Relaxed point defects in AgGeSiP3 (Cm)

Each is one defect in a periodic cell, named by the atoms that it adds and removes. Nearby atoms may have rearranged, and its site needn't be the most stable one. Unless it was free, the lattice is the bulk crystal's, which may come from another functional.

One interstitial Ne atom (Ag9Ge9NeP27Si9), loosely relaxed in r2SCAN:
55
Lattice="0 -11.2605 0 10.2995 0 5.0327 -8.8144 -5.6303 5.0559" pbc="T T T"
P -0.679 -9.34 1.467
P -0.672 -5.562 1.469
P -0.679 -1.826 1.474
Ge 3.418 -0.026 1.674
P -3.687 -11.296 2.91
P 2.674 -9.433 2.904
P -3.684 -7.534 2.892
P 2.674 -5.615 2.862
P -3.692 -3.788 2.914
P 2.672 -1.909 2.878
Si 0.454 -9.437 3.327
Si 0.46 -5.667 3.324
Si 0.451 -1.931 3.333
Ne 4.433 -7.458 3.959
P -6.424 -13.207 4.598
P -0.029 -11.33 4.582
P 6.33 -9.467 4.582
P -6.399 -9.446 4.574
P -0.021 -7.564 4.573
P -6.395 -5.707 4.605
P 6.39 -5.633 4.562
P -0.03 -3.819 4.588
P 6.363 -1.932 4.571
Ag 3.924 -1.836 4.934
Ag -2.474 -14.914 5.002
Ag -2.474 -11.136 5.003
Ag -2.473 -7.372 4.991
Ag 10.244 -7.394 5.015
Ag 3.885 -5.205 5.009
Ag 3.728 -9.522 5.167
P -3.096 -13.082 6.472
P -3.099 -9.316 6.504
P 3.266 -7.418 6.504
P -3.115 -5.579 6.525
P 3.23 -11.382 6.555
P 3.206 -3.607 6.607
Ge -5.407 -13.157 6.676
Ge 0.954 -11.301 6.72
Ge -5.389 -9.387 6.695
Ge 7.338 -9.415 6.699
Ge 0.993 -7.527 6.704
Ge 7.348 -5.642 6.702
Ge 0.942 -3.793 6.736
Ge 7.34 -1.906 6.716
P 0.27 -9.404 7.935
P 0.241 -13.175 7.96
P 0.241 -5.676 7.956
Si -1.956 -13.178 8.353
Si 4.39 -11.32 8.391
Si -1.952 -9.406 8.362
Si 4.385 -7.556 8.36
Si -1.98 -5.672 8.386
Si 4.387 -3.817 8.409
Ag 1.454 -9.26 10.048
Ag 1.455 -16.784 10.051

One interstitial Ne atom (Ag9Ge9NeP27Si9, charge +2), relaxed in r2SCAN:
55
Lattice="0 -11.2605 0 10.2995 0 5.0327 -8.8144 -5.6303 5.0559" pbc="T T T"
Ag -0.039 -3.127 0.027
P -0.636 -5.148 1.454
P -0.695 -10.428 1.604
Ne -0.919 -7.866 1.711
Ge 3.447 -7.507 1.723
P -0.763 -1.414 1.735
P -3.564 -7.582 2.83
P 2.749 -9.442 2.9
P 2.747 -5.607 2.921
P -3.672 -3.774 2.934
P 2.741 -1.864 2.926
P -3.768 -11.297 3.043
Si 0.525 -5.593 3.291
Si -5.972 -11.277 3.441
Si 0.558 -9.6 3.393
Si 6.859 -7.552 3.352
Si 0.557 -13.116 3.512
P 6.376 -9.495 4.536
P 0.009 -7.596 4.45
P -6.249 -5.701 4.538
P -6.399 -9.346 4.617
P 6.37 -5.67 4.557
P -0.014 -3.769 4.601
P 6.349 -1.922 4.566
P -6.386 -13.192 4.662
P 0.007 -11.304 4.778
Ag -2.461 -14.869 5.024
Ag 3.915 -12.986 5.042
Ag 3.95 -9.304 4.997
Ag -2.423 -7.38 4.952
Ag 3.938 -5.49 5.021
Ag -2.467 -11.137 5.09
P 3.327 -7.463 6.446
P -3.089 -13.083 6.549
P -3.071 -9.262 6.517
P -3.076 -5.586 6.458
P 3.295 -3.678 6.507
P 3.291 -11.193 6.57
Ge 1.026 -7.552 6.593
Ge 1.021 -14.988 6.713
Ge 7.283 -9.605 6.686
Ge -5.354 -9.363 6.733
Ge -5.339 -5.653 6.704
Ge 7.373 -5.597 6.669
Ge 7.199 -13.116 6.767
Ge 1.039 -11.258 6.852
P 0.21 -5.678 7.741
P 0.268 -13.167 8.003
P 0.293 -9.328 7.976
Si 4.497 -7.56 8.3
Si -1.973 -5.702 8.324
Si -1.947 -9.41 8.379
Si 4.4 -3.771 8.378
Ag 1.654 -5.685 9.604
Ag 1.643 -12.337 9.817

One interstitial Ne atom (Ag9Ge9NeP27Si9, charge -2), loosely relaxed in r2SCAN:
55
Lattice="0 -11.2605 0 10.2995 0 5.0327 -8.8144 -5.6303 5.0559" pbc="T T T"
P -0.701 -9.347 1.419
P -0.607 -5.641 1.392
P -0.695 -1.784 1.395
P 2.609 -1.823 2.812
P -3.665 -11.336 2.912
P 2.668 -9.352 2.887
P -3.686 -7.561 2.9
P 2.711 -5.639 2.854
P -3.453 -3.871 3.03
Si 0.383 -9.35 3.279
Si 0.468 -5.605 3.294
Si 0.4 -1.893 3.279
Si -5.873 -11.333 3.378
Si 6.782 -3.875 3.385
Si 6.749 -0.311 3.478
P 6.425 -5.848 4.536
P -6.41 -5.634 4.513
P -6.299 -13.257 4.556
P -0.063 -11.306 4.563
P 6.359 -9.545 4.566
P -6.397 -9.439 4.58
P -0.098 -7.428 4.569
P 0.18 -3.751 4.583
P 6.111 -2.142 4.723
Ag 3.701 -12.576 4.893
Ag 3.988 -5.52 4.923
Ag -2.5 -11.129 5.038
Ag 4.077 -8.887 4.989
Ag -2.552 -7.302 5.035
Ag -2.257 -14.984 5.149
Ne 1.576 -9.316 5.484
P 3.815 -3.444 6.281
P -3.028 -13.114 6.526
P 3.231 -11.003 6.639
P -3.12 -9.308 6.551
P 3.15 -7.215 6.586
Ge 1.513 -3.976 6.624
Ge -5.447 -16.846 6.674
Ge -5.334 -13.158 6.703
Ge -5.405 -9.362 6.715
Ge 7.326 -9.442 6.695
Ge 7.414 -5.705 6.679
P -3.174 -5.578 6.659
Ge 7.339 -1.991 6.725
Ge 0.916 -11.367 6.801
Ge 0.808 -7.298 6.859
P 0.37 -13.366 7.826
P -0.005 -5.454 7.936
P 0.157 -9.382 7.97
Si 4.602 -3.799 8.27
Si -1.83 -13.342 8.35
Si 4.377 -7.52 8.355
Ag 1.422 -16.755 9.931
Ag 1.531 -13.095 9.964
Ag 1.433 -9.28 10.039

One interstitial Ne atom (Ag9Ge9NeP27Si9, charge +1, atomic moments summing to 0.5 μB), loosely relaxed in r2SCAN:
55
Lattice="0 -11.2605 0 10.2995 0 5.0327 -8.8144 -5.6303 5.0559" pbc="T T T"
Ag -0.033 -3.157 0.022
P -0.663 -5.153 1.485
P -0.607 -10.505 1.614
Ne -0.85 -7.898 1.734
Ge 3.437 -7.507 1.729
P -0.704 -1.444 1.748
P -3.621 -7.545 2.802
P 2.768 -9.454 2.908
P 2.729 -5.604 2.918
P -3.695 -3.749 2.94
P 2.766 -1.863 2.928
P -3.748 -11.253 2.993
Si 0.508 -5.621 3.313
Si -5.94 -11.269 3.438
Si 0.593 -9.681 3.382
Si 6.832 -7.553 3.356
Si 0.588 -13.132 3.517
P 0.011 -7.647 4.429
P 6.339 -9.489 4.516
P -6.262 -5.67 4.549
P -6.393 -9.34 4.61
P 6.36 -5.655 4.567
P -0.012 -3.792 4.605
P 6.363 -1.901 4.573
P -6.399 -13.173 4.667
P 0.025 -11.347 4.786
Ag -2.424 -7.405 4.909
Ag -2.465 -14.848 5.029
Ag 3.927 -9.292 5.023
Ag 3.92 -5.471 5.021
Ag 3.929 -12.972 5.054
Ag -2.459 -11.122 5.057
P -3.059 -5.604 6.42
P -3.102 -13.053 6.544
P -3.075 -9.265 6.515
P 3.302 -7.44 6.457
P 3.277 -3.659 6.518
P 3.281 -11.185 6.589
Ge 7.353 -9.543 6.647
Ge 1.001 -7.558 6.578
Ge 1.002 -14.997 6.722
Ge -5.353 -9.363 6.728
Ge -5.32 -5.65 6.698
Ge 7.341 -5.578 6.694
Ge 7.239 -13.1 6.777
Ge 1.027 -11.271 6.868
P 0.192 -5.687 7.742
P 0.248 -13.179 8.021
P 0.281 -9.33 7.976
Si 4.477 -7.521 8.31
Si -1.994 -5.684 8.311
Si -1.959 -9.397 8.384
Si 4.386 -3.755 8.387
Ag 1.655 -5.729 9.575
Ag 1.622 -12.322 9.831
